Relaxed structures: MgS0.3125Se0.6875/CdS0.6875Te0.3125 on CdS0.6875Te0.3125(001)

Each layer is strained to the substrate's lattice, and an alloy is one quasirandom cell.

Bulk MgS0.3125Se0.6875, strained in its (001) plane (16 Mg, 5 S and 11 Se atoms), relaxed in r2SCAN+rVV10:
32
Lattice="8.5857 0 0 0 8.5857 0 0 0 10.9873" pbc="T T T"
Mg 0.004 4.294 0.713
Mg 4.292 4.294 0.746
Mg 0.063 8.585 0.74
Mg 4.23 0.001 0.778
Se 2.132 4.311 2.146
Se 6.458 4.307 2.143
S 2.129 8.578 2.119
Se 6.459 8.572 2.125
Mg 2.078 2.082 3.44
Mg 6.521 2.146 3.527
Mg 2.127 6.517 3.495
Mg 6.463 6.44 3.583
S 0.033 2.147 4.825
Se 4.274 2.146 4.793
S 0.029 6.444 4.822
S 4.271 6.443 4.784
Mg 0.004 0 6.072
Mg 0.065 4.298 6.097
Mg 4.231 4.356 6.122
Mg 4.29 8.525 6.103
S 2.142 4.304 7.467
Se 6.446 4.298 7.473
Se 2.14 8.574 7.502
Se 6.447 8.565 7.491
Mg 2.163 2.221 8.818
Mg 2.123 6.36 8.841
Mg 6.426 2.134 8.897
Mg 6.426 6.428 8.927
Se 0.026 2.147 10.283
Se 4.271 2.146 10.313
Se 0.012 6.44 10.3
Se 4.254 6.441 10.313

Bulk CdS0.6875Te0.3125, strained in its (001) plane (16 Cd, 11 S and 5 Te atoms), relaxed in r2SCAN+rVV10:
32
Lattice="8.5857 0 0 0 8.5857 0 0 0 12.0908" pbc="T T T"
Cd 0.168 0.15 0.774
Cd 0 4.153 0.909
Cd 4.108 8.577 0.942
Cd 4.312 4.276 1.067
S 2.088 0.017 2.437
Te 6.474 0.013 2.397
S 2.116 4.272 2.403
S 6.484 4.266 2.426
Cd 2.146 2.143 3.827
Cd 2.132 6.438 3.793
Cd 6.436 2.271 4.015
Cd 6.448 6.301 3.976
S 0.056 2.136 5.288
S 4.233 2.136 5.291
S 0.056 6.453 5.286
S 4.235 6.451 5.288
Cd 0.148 4.296 6.614
Cd 0.011 0.001 6.705
Cd 4.28 0.016 6.741
Cd 4.134 4.284 6.65
S 6.459 0.061 8.133
S 2.126 0.034 8.161
S 2.122 4.252 8.182
Te 6.452 4.262 8.189
Cd 2.137 6.433 9.488
Cd 2.018 2.148 9.645
Cd 6.438 6.628 9.663
Cd 6.6 1.989 9.831
S 0.071 2.173 11.332
Te 4.251 2.16 11.327
Te 0.053 6.42 11.339
Te 4.234 6.404 11.333

A superlattice of the two layers (24 Cd, 24 Mg, 27 S, 15 Se and 6 Te atoms), relaxed in r2SCAN:
96
Lattice="8.5857 0 0 0 8.5857 0 0 0 34.6687" pbc="T T T"
Mg 0.033 4.309 0.668
Mg 4.259 4.309 0.67
Mg 0.062 8.56 0.661
Mg 4.229 8.563 0.667
Se 6.444 4.314 2.048
S 2.138 8.562 2.033
Se 6.446 8.561 2.034
Se 2.14 4.313 2.111
Mg 2.085 2.065 3.38
Mg 6.503 2.145 3.442
Mg 6.444 6.438 3.514
Mg 2.141 6.518 3.453
S 0.022 2.141 4.761
Se 4.272 2.143 4.757
S 0.021 6.445 4.767
S 4.272 6.443 4.762
Mg 0.005 8.585 6.038
Mg 0.073 4.296 6.058
Mg 4.222 4.355 6.112
Mg 4.289 8.525 6.092
S 2.134 4.304 7.465
Se 6.453 4.304 7.457
Se 2.133 8.577 7.488
Se 6.453 8.578 7.476
Mg 2.149 2.217 8.833
Mg 2.138 6.372 8.85
Mg 6.438 2.146 8.9
Mg 6.446 6.442 8.916
Se 0.022 2.14 10.316
Se 4.272 2.141 10.32
Se 0.021 6.448 10.319
Se 4.271 6.448 10.321
Mg 4.302 4.294 11.749
Mg 8.577 4.3 11.73
Mg 4.219 0.002 11.802
Mg 0.075 8.58 11.783
Se 2.136 4.306 13.137
Se 6.45 4.308 13.183
S 2.136 8.577 13.185
Se 6.451 8.576 13.169
Mg 2.081 2.114 14.489
Mg 2.143 6.471 14.543
Mg 6.511 2.145 14.587
Mg 6.445 6.447 14.642
S 4.258 6.405 15.847
S 0.039 2.182 15.881
Se 4.261 2.182 15.867
S 0.037 6.411 15.859
Cd 0.125 8.584 17.234
Cd 4.16 8.526 17.276
Cd 0.02 4.306 17.381
Cd 4.285 4.353 17.425
S 6.452 4.317 18.843
S 2.133 8.569 18.812
S 2.14 4.317 18.853
Te 6.447 8.567 18.859
Cd 2.152 2.128 20.225
Cd 2.154 6.464 20.282
Cd 6.433 2.294 20.419
Cd 6.431 6.295 20.478
S 0.059 2.138 21.724
S 4.232 2.138 21.742
S 0.06 6.455 21.775
S 4.233 6.453 21.818
Cd 0.147 4.282 23.11
Cd 0.01 0.018 23.203
Cd 4.135 4.262 23.165
Cd 4.281 0.039 23.256
S 2.121 0.039 24.692
S 6.465 0.063 24.671
S 2.116 4.249 24.708
Te 6.458 4.257 24.722
Cd 2.136 6.43 26.045
Cd 2.02 2.152 26.205
Cd 6.436 6.627 26.221
Cd 6.601 1.989 26.393
S 0.074 2.161 27.916
Te 4.248 2.151 27.912
Te 0.053 6.424 27.92
Te 4.232 6.409 27.917
Cd 0.19 0.146 29.484
Cd 8.58 4.149 29.596
Cd 4.087 8.576 29.65
Cd 4.318 4.271 29.756
Te 6.474 0.022 31.1
S 6.485 4.249 31.145
S 2.115 4.254 31.11
S 2.089 0.025 31.201
Cd 2.12 6.401 32.544
Cd 2.142 2.171 32.621
Cd 6.459 6.311 32.685
Cd 6.44 2.251 32.767
S 4.249 6.418 34.026
S 0.043 2.158 34.118
S 4.247 2.159 34.106
S 0.043 6.417 34.06
